Relaxed structures from a DFT study of an O vacancy near the interface of amorphous HfO2 on amorphous SiO2

They can include metastable forms and reference structures, such as a clean host or a free molecule. Learned potentials proposed many of the starting structures, and made any amorphous part.

A reaction's end (HHf40O149Si35, charge +1), relaxed in HSE06:
225
Lattice="11 0 0 0 11 0 0 0 24.3671" pbc="T T T"
O 7.037 3.686 0.073
Hf 8.066 7.361 0.137
Si 7.999 2.38 0.182
Hf 3.358 10.775 0.212
O 1.21 3.276 0.554
O 0.84 8.751 0.565
Hf 4.371 7.614 0.861
O 7.053 1.272 0.955
O 9.32 2.814 1.063
Hf 10.614 4.626 1.134
O 6.281 8.032 1.199
O 1.697 0.264 1.296
O 9.067 8.715 1.401
Hf 10.868 10.412 1.368
O 8.739 5.841 1.502
Hf 7.297 10.092 1.462
O 3.52 9.304 1.844
O 4.048 0.913 1.857
O 9.051 0.143 1.98
Hf 2.286 2.118 2.042
O 0.668 5.882 2.281
O 3.482 6.715 2.439
O 4.216 3.399 2.529
Hf 5.702 1.974 2.706
O 0.199 1.422 2.909
O 5.9 10.817 2.936
O 7.417 3.04 2.99
O 0.238 9.137 2.992
Hf 9.276 1.894 3.074
O 9.845 4.123 3.224
Hf 7.932 5.005 3.221
Hf 1.676 7.64 3.192
O 7.574 9.115 3.287
O 1.569 3.478 3.392
Hf 9.386 8.296 3.403
Hf 3.783 10.47 3.473
Hf 4.058 5.119 3.651
O 6.021 5.536 3.652
O 2.607 1.035 3.901
Hf 0.419 5 4.297
O 8.435 6.676 4.35
O 8.234 0.595 4.367
O 10.984 7.126 4.415
O 2.831 8.76 4.405
O 2.229 5.991 4.562
O 5.412 1.72 4.656
Hf 6.757 10.072 4.826
Hf 1.185 2.009 4.963
O 10.046 2.313 5.178
O 4.774 10.155 5.171
O 3.946 3.935 5.337
O 9.322 9.125 5.331
O 7.637 4.431 5.461
O 4.478 6.337 5.538
O 6.229 8.172 5.506
O 0.386 0.175 5.677
O 1.302 3.901 5.801
Hf 6.551 6.225 5.771
Hf 9.306 0.365 6.039
O 10.204 5.284 5.997
Hf 4.176 8.378 6.09
Hf 9.873 7.297 6.193
Hf 4.495 2.246 6.331
Hf 9.081 3.629 6.524
Hf 2.78 5.2 6.54
O 2.496 1.702 6.586
O 7.427 10.573 6.711
O 8.359 1.835 7.07
O 8.135 6.784 7.075
O 2.857 9.61 7.135
O 0.441 8.18 7.163
Hf 0.997 10.186 7.251
O 4.842 0.552 7.522
O 3.211 6.999 7.518
O 5.9 2.795 7.752
O 3.422 3.74 7.922
O 5.878 5.868 7.911
O 5.069 8.815 7.929
O 10.096 10.708 7.884
O 1.221 5.559 7.961
Hf 6.803 0.875 8.097
O 0.167 2.942 8.129
Hf 2.007 2.281 8.544
O 8.868 4.212 8.46
O 1.89 0.286 8.773
Hf 1.601 7.432 8.765
Hf 7.739 5.988 8.924
Hf 3.894 10.347 8.872
Hf 10.886 4.624 9.22
Hf 4.831 7.324 9.232
O 9.764 6.452 9.285
Hf 4.913 3.819 9.398
O 8.364 1.092 9.598
O 3.096 8.49 9.603
O 6.066 10.557 9.634
O 0.319 8.977 9.666
O 6.852 7.532 9.817
O 3.826 5.683 9.947
Hf 9.97 10.705 9.851
O 6.808 4.486 10.069
H 6.036 1.069 10.287
O 6.005 2.066 10.35
O 1.45 3.604 10.349
Hf 8.052 2.915 10.493
O 1.059 6.29 10.465
O 8.935 9.18 10.681
O 10.927 0.982 10.897
O 9.863 3.744 10.871
Hf 10.348 7.606 10.92
Hf 6.927 9.306 11.021
O 4.989 8.368 11.195
O 3.799 10.676 11.176
O 4.023 3.7 11.349
Hf 2.574 5.128 11.529
Hf 4.058 1.725 11.636
Hf 0.25 2.649 11.876
O 8.905 6.596 11.926
Si 4.074 9.365 12.114
O 7.364 10.874 12.122
O 2.22 1.8 12.438
O 7.951 2.398 12.356
O 0.317 7.805 12.6
Si 7.069 1.192 13.007
O 5.487 1.551 12.954
O 0.978 4.34 12.99
O 7.18 8.179 12.959
O 2.821 8.834 12.963
O 3.372 6.028 13.093
Si 8.324 7.041 13.34
O 5.183 9.756 13.272
O 0.129 1.965 13.757
Si 1.603 1.363 13.919
O 1.524 10.79 14.007
Si 10.995 7.549 14.15
Si 6.097 8.716 14.111
O 7.628 5.871 14.192
O 9.554 4.158 14.282
O 9.394 7.8 14.296
Si 0.152 4.521 14.438
Si 4.25 6.116 14.439
O 5.271 7.394 14.444
Si 2.159 9.374 14.357
O 7.551 0.936 14.526
O 4.987 4.678 14.616
O 0.325 6.09 14.696
O 2.649 1.969 14.957
O 0.957 8.522 14.984
Si 8.323 4.767 15.164
O 7.003 9.445 15.224
O 3.295 9.504 15.486
O 7.141 3.802 15.727
Si 7.688 10.872 15.709
O 0.634 3.832 15.809
O 3.454 6.35 15.842
Si 5.529 3.912 15.947
O 4.862 2.453 16.181
O 9.223 10.862 16.251
Si 3.339 1.978 16.422
O 9.036 5.469 16.426
O 0.306 1.41 16.849
O 6.851 0.311 17.009
Si 3.367 9.969 17.032
O 3.123 0.548 17.108
Si 0.862 2.933 17.124
O 5.017 4.77 17.237
Si 4.222 6.19 17.269
O 2.464 2.966 17.353
Si 10.012 0.625 17.454
O 5.398 7.274 17.48
O 4.842 9.771 17.555
Si 8.954 5.702 18.012
O 2.424 9.061 17.965
Si 6.187 10.371 18.122
O 9.144 1.776 18.224
O 3.152 6.492 18.44
O 7.706 6.584 18.382
O 0.144 3.436 18.484
O 10.267 6.484 18.514
O 7.05 9.058 18.504
Si 6.492 7.544 18.634
O 10.402 10.566 18.613
O 8.709 4.302 18.763
Si 9.671 3.063 19.066
Si 2.628 7.899 19.082
O 5.957 0.249 19.438
O 1.227 7.641 19.764
Si 10.698 7.217 19.881
O 5.926 7.202 20.109
Si 9.89 10.18 20.106
O 3.652 8.423 20.239
O 9.864 8.571 20.207
O 8.41 10.75 20.396
Si 6.996 0.48 20.637
O 9.647 2.819 20.677
O 7.174 2.063 20.8
O 10.513 6.168 21.107
Si 4.725 7.576 21.116
O 10.885 10.865 21.193
Si 8.33 2.821 21.627
O 3.943 6.276 21.675
O 7.803 4.296 21.998
O 6.308 10.908 21.968
O 5.402 8.455 22.321
Si 0.444 0.339 22.622
O 1.02 1.872 22.573
O 1.049 7.528 22.633
O 5.208 4.231 22.662
Si 10.685 6.597 22.658
O 2.603 4.12 22.767
Si 3.885 5.149 22.85
O 1.75 10.301 22.946
O 8.523 2.027 23.045
Si 6.157 9.716 23.007
Si 6.696 4.623 23.142
O 9.441 7.463 23.137
Si 1.978 2.815 23.498
Si 1.613 8.705 23.541
O 6.809 6.147 23.571
O 10.791 5.358 23.704
O 3.207 8.647 23.843
O 7.538 9.352 23.775
O 10.488 0.065 23.865
O 3.101 1.824 24.128
O 3.941 5.939 24.25
O 5.313 10.289 24.284
